Relaxed crystal structures

Ti4CrAl3 (P4/mmm), relaxed in r2SCAN:
{"group": "P4/mmm", "cell": {"a": 5.637, "c": 4.081}, "sites": [["Ti", "4k", 0.2452, 0.2452, 0.5], ["Cr", "1a", 0, 0, 0], ["Al", "1c", 0.5, 0.5, 0], ["Al", "2f", 0, 0.5, 0]]}

Ti4Mn2Ge5 (Ibam), relaxed in r2SCAN:
{"group": "Ibam", "cell": {"a": 16.465, "b": 7.912, "c": 5.104}, "sites": [["Ti", "8j", 0.141, 0.1083, 0], ["Ti", "8j", 0.4382, 0.2392, 0], ["Mn", "8f", 0.3041, 0, 0.25], ["Ge", "8j", 0.2881, 0.2991, 0], ["Ge", "8j", 0.0739, 0.4072, 0], ["Ge", "4a", 0, 0, 0.25]]}

Ti4Cr2Sn2Ge3 (Ibam), relaxed in r2SCAN:
{"group": "Ibam", "cell": {"a": 17.584, "b": 8.088, "c": 5.168}, "sites": [["Ti", "8j", 0.1276, 0.1124, 0], ["Ti", "8j", 0.4413, 0.2421, 0], ["Cr", "8f", 0.3174, 0, 0.25], ["Sn", "8j", 0.2894, 0.3078, 0], ["Ge", "8j", 0.0668, 0.4087, 0], ["Ge", "4a", 0, 0, 0.25]]}

Ti6Cr6SnGe5 (P-62m), relaxed in r2SCAN:
{"group": "P-62m", "cell": {"a": 6.687, "c": 7.287}, "sites": [["Ti", "3f", 0.5753, 0, 0], ["Ti", "3g", 0.5883, 0, 0.5], ["Cr", "6i", 0.2585, 0, 0.2687], ["Ge", "4h", "1/3", "2/3", 0.2474], ["Ge", "1b", 0, 0, 0.5], ["Sn", "1a", 0, 0, 0]]}

Ti3Cr3GaGe2 (P-62m), relaxed in r2SCAN:
{"group": "P-62m", "cell": {"a": 6.719, "c": 3.442}, "sites": [["Ti", "3g", 0.5917, 0, 0.5], ["Cr", "3f", 0.2568, 0, 0], ["Ge", "2c", "1/3", "2/3", 0], ["Ga", "1b", 0, 0, 0.5]]}

Ti6Cr6SnGe5 (P-6), relaxed in r2SCAN:
{"group": "P-6", "cell": {"a": 6.715, "c": 7.193}, "sites": [["Ti", "6l", 0.5971, 0.0099, 0.257], ["Cr", "3j", 0.2517, 0.0139, 0], ["Cr", "3k", 0.2522, 0.0006, 0.5], ["Sn", "1c", "1/3", "2/3", 0], ["Ge", "1d", "1/3", "2/3", 0.5], ["Ge", "1e", "2/3", "1/3", 0], ["Ge", "1f", "2/3", "1/3", 0.5], ["Ge", "2g", 0, 0, 0.2527]]}

Ti6Cr6SnGe5 (P21/m), relaxed in r2SCAN:
{"group": "P2_1/m", "cell": {"a": 6.6, "b": 10.853, "c": 7.912, "beta": 90.3}, "sites": [["Ti", "2e", 0.0416, 0.25, 0.6706], ["Ti", "4f", 0.036, 0.5793, 0.665], ["Ti", "2e", 0.5352, 0.25, 0.8182], ["Ti", "4f", 0.5516, 0.5781, 0.8275], ["Cr", "2e", 0.1423, 0.25, 0.0548], ["Cr", "4f", 0.1243, 0.5725, 0.0667], ["Cr", "2e", 0.6221, 0.25, 0.4458], ["Cr", "4f", 0.6289, 0.5828, 0.4418], ["Sn", "2e", 0.7485, 0.25, 0.1311], ["Ge", "4f", 0.7473, 0.5826, 0.1422], ["Ge", "2e", 0.247, 0.25, 0.3617], ["Ge", "4f", 0.2493, 0.5852, 0.3643]]}

Ti3Cr3GaGe2 (P-6), relaxed in r2SCAN:
{"group": "P-6", "cell": {"a": 6.731, "c": 3.463}, "sites": [["Ti", "3k", 0.5961, 0.004, 0.5], ["Cr", "3j", 0.2556, 0.002, 0], ["Ga", "1c", "1/3", "2/3", 0], ["Ge", "1e", "2/3", "1/3", 0], ["Ge", "1b", 0, 0, 0.5]]}

Ti3Cr3GaGe2 (Pnma), relaxed in r2SCAN:
{"group": "Pnma", "cell": {"a": 6.624, "b": 10.448, "c": 7.909}, "sites": [["Ti", "4c", 0.0427, 0.25, 0.67], ["Ti", "8d", 0.0448, 0.5826, 0.6681], ["Cr", "4c", 0.1268, 0.25, 0.0601], ["Cr", "8d", 0.1263, 0.5842, 0.063], ["Ga", "4c", 0.7477, 0.25, 0.1391], ["Ge", "8d", 0.7489, 0.5817, 0.138]]}
